Relaxed structures: Fm-3m CaS(100) on I-4 ZnIn2Se4(001)

4 cells of CaS(100) on 2 of ZnIn2Se4(001), with [001] along [010]; the film is strained by +0.4% and +0.4% in the plane and +0.1% along its normal. The learned potential PET-MAD placed the film on the substrate, for up to three pairs of terminations. DFT then relaxed up to 6 Å on each side of the interface, with the rest of the substrate held and the rest of the film rigid, and the same atoms of each slab alone.

The interface (28 Ca, 16 In, 28 S, 32 Se and 8 Zn atoms), relaxed in r2SCAN+rVV10:
112
Lattice="0 5.7044 0 -11.4088 0 0 0 0 53.76" pbc="T T F"
Se -6.979 1.73 6.673
Se -10.137 3.967 6.666
Se -4.58 3.88 6.849
Se -1.123 1.814 6.856
In -2.841 5.69 6.971
Zn -8.557 2.855 8.127
In -6.036 0.055 8.258
In -11.07 5.643 8.261
Zn -2.853 2.849 8.43
Se -4.12 1.234 9.769
Se -9.683 1.389 9.847
Se -7.427 4.317 9.846
Se -1.585 4.466 9.766
In -5.704 2.852 11.127
In 0 2.852 11.127
Se -7.207 1.229 12.497
Se -1.502 1.229 12.497
Se -9.907 4.476 12.497
Se -4.202 4.476 12.497
Zn -5.704 0 14.014
Zn 0 0 14.014
In -8.557 2.852 14.014
In -2.852 2.852 14.014
Se -10.18 1.502 15.532
Se -4.476 1.502 15.532
Se -6.933 4.202 15.532
Se -1.229 4.202 15.532
In -8.557 0 16.901
In -2.852 0 16.901
Se -7.054 1.624 18.27
Se -1.35 1.624 18.27
Se -10.059 4.081 18.27
Se -4.354 4.081 18.27
In -5.704 0 19.788
In 0 0 19.788
Zn -8.557 2.852 19.788
Zn -2.852 2.852 19.788
Se -9.785 1.35 21.306
Se -4.081 1.35 21.306
Se -7.328 4.354 21.306
Se -1.624 4.354 21.306
In -5.704 2.852 22.675
In 0 2.852 22.675
Se -7.204 1.178 24.033
Se -1.532 1.268 24.035
Se -4.172 4.437 24.032
Se -9.906 4.524 24.031
In -8.558 2.851 25.443
Zn -5.561 0.047 25.525
Zn -0.146 5.655 25.523
In -2.853 2.855 25.682
Se -10.27 1.617 27.038
Se -6.846 4.089 27.035
Se -4.464 1.456 27.068
Se -1.232 4.239 27.071
In -8.564 5.699 27.973
S -7.266 1.248 29.917
Ca -4.202 1.368 29.929
Ca -1.51 4.337 29.93
S -9.856 4.454 29.92
S -1.443 1.476 30.125
Ca -10.177 1.634 30.146
Ca -6.943 4.067 30.146
S -4.27 4.228 30.125
Ca -7.14 1.358 32.885
S -4.331 1.405 32.87
Ca -1.474 1.443 32.875
S -9.982 1.487 32.891
S -7.142 4.219 32.892
Ca -9.985 4.345 32.885
Ca -4.24 4.26 32.875
S -1.385 4.3 32.871
Ca -9.989 1.426 35.713
S -7.137 1.426 35.713
Ca -4.285 1.426 35.713
S -1.432 1.426 35.713
S -9.989 4.279 35.713
Ca -7.137 4.279 35.713
S -4.285 4.279 35.713
Ca -1.432 4.279 35.713
S -9.989 1.426 38.558
Ca -7.137 1.426 38.558
S -4.285 1.426 38.558
Ca -1.432 1.426 38.558
Ca -9.989 4.279 38.558
S -7.137 4.279 38.558
Ca -4.285 4.279 38.558
S -1.432 4.279 38.558
Ca -9.989 1.426 41.404
S -7.137 1.426 41.404
Ca -4.285 1.426 41.404
S -1.432 1.426 41.404
S -9.989 4.279 41.404
Ca -7.137 4.279 41.404
S -4.285 4.279 41.404
Ca -1.432 4.279 41.404
S -9.987 1.427 44.223
S -4.283 1.427 44.223
S -7.135 4.279 44.223
S -1.431 4.279 44.223
Ca -7.133 1.427 44.258
Ca -1.428 1.427 44.258
Ca -9.985 4.279 44.258
Ca -4.28 4.279 44.258
Ca -9.984 1.425 47.012
Ca -4.28 1.425 47.012
Ca -7.132 4.278 47.012
Ca -1.428 4.278 47.012
S -7.132 1.427 47.094
S -1.428 1.427 47.094
S -9.985 4.279 47.094
S -4.28 4.279 47.094

The strained slab of Fm-3m CaS(100) alone (28 Ca and 28 S atoms), relaxed in r2SCAN+rVV10:
56
Lattice="0 5.7044 0 -11.4088 0 0 0 0 30.24" pbc="T T F"
S -7.135 1.426 6.582
S -1.431 1.426 6.582
S -9.987 4.278 6.582
S -4.283 4.278 6.582
Ca -9.987 1.426 6.676
Ca -4.283 1.426 6.676
Ca -7.135 4.278 6.676
Ca -1.43 4.278 6.676
S -9.988 1.426 9.449
Ca -7.136 1.426 9.428
S -4.284 1.426 9.449
Ca -1.431 1.426 9.428
Ca -9.988 4.278 9.428
S -7.136 4.278 9.449
Ca -4.283 4.278 9.428
S -1.431 4.278 9.449
Ca -9.989 1.426 12.274
S -7.137 1.426 12.274
Ca -4.285 1.426 12.274
S -1.432 1.426 12.274
S -9.989 4.279 12.274
Ca -7.137 4.279 12.274
S -4.285 4.279 12.274
Ca -1.432 4.279 12.274
S -9.989 1.426 15.12
Ca -7.137 1.426 15.12
S -4.285 1.426 15.12
Ca -1.432 1.426 15.12
Ca -9.989 4.279 15.12
S -7.137 4.279 15.12
Ca -4.285 4.279 15.12
S -1.432 4.279 15.12
Ca -9.989 1.426 17.966
S -7.137 1.426 17.966
Ca -4.285 1.426 17.966
S -1.432 1.426 17.966
S -9.989 4.279 17.966
Ca -7.137 4.279 17.966
S -4.285 4.279 17.966
Ca -1.432 4.279 17.966
S -9.987 1.427 20.785
Ca -7.133 1.427 20.82
S -4.283 1.427 20.785
Ca -1.428 1.427 20.82
Ca -9.985 4.279 20.82
S -7.135 4.279 20.785
Ca -4.28 4.279 20.82
S -1.431 4.279 20.785
Ca -9.984 1.425 23.573
Ca -4.28 1.425 23.573
Ca -7.132 4.278 23.573
Ca -1.428 4.278 23.573
S -7.132 1.427 23.656
S -1.428 1.427 23.656
S -9.985 4.279 23.656
S -4.28 4.279 23.656
